Relaxed surfaces of SbFO2 (P21/c)

Miller indices refer to the conventional cell with roughly a = 7.8 Å, b = 4.8 Å, c = 5.4 Å, beta = 96.3°. A slab's termination, or an adsorbate's site, needn't be the most stable one. Unless it was free, the lattice is the bulk crystal's, which may come from another functional.

A (100) slab (8 F, 16 O and 8 Sb atoms), relaxed in r2SCAN:
32
Lattice="4.7638 0 0 0 5.4743 0 0 0 27.854" pbc="T T F"
F 3.293 1.289 7.141
F 3.852 4.026 7.141
O 0.871 2.219 8.142
O 1.511 4.956 8.142
Sb 2.318 1.098 8.707
Sb 0.064 3.835 8.707
O 3.25 2.734 9.546
O 3.896 5.471 9.546
O 1.515 1.162 10.626
O 0.867 3.899 10.626
Sb 4.697 0.06 11.465
Sb 2.448 2.797 11.465
O 3.9 1.682 12.023
O 3.246 4.42 12.023
F 1.471 2.602 13.032
F 0.911 5.339 13.032
F 3.293 0.484 14.822
F 3.853 3.222 14.822
O 0.864 1.404 15.831
O 1.518 4.141 15.831
Sb 2.316 0.289 16.389
Sb 0.066 3.026 16.389
O 3.249 1.924 17.228
O 3.897 4.661 17.228
O 1.514 0.353 18.308
O 0.868 3.09 18.308
Sb 2.446 1.988 19.147
Sb 4.7 4.725 19.147
O 3.892 0.868 19.712
O 3.253 3.605 19.712
F 1.47 1.797 20.713
F 0.911 4.535 20.713
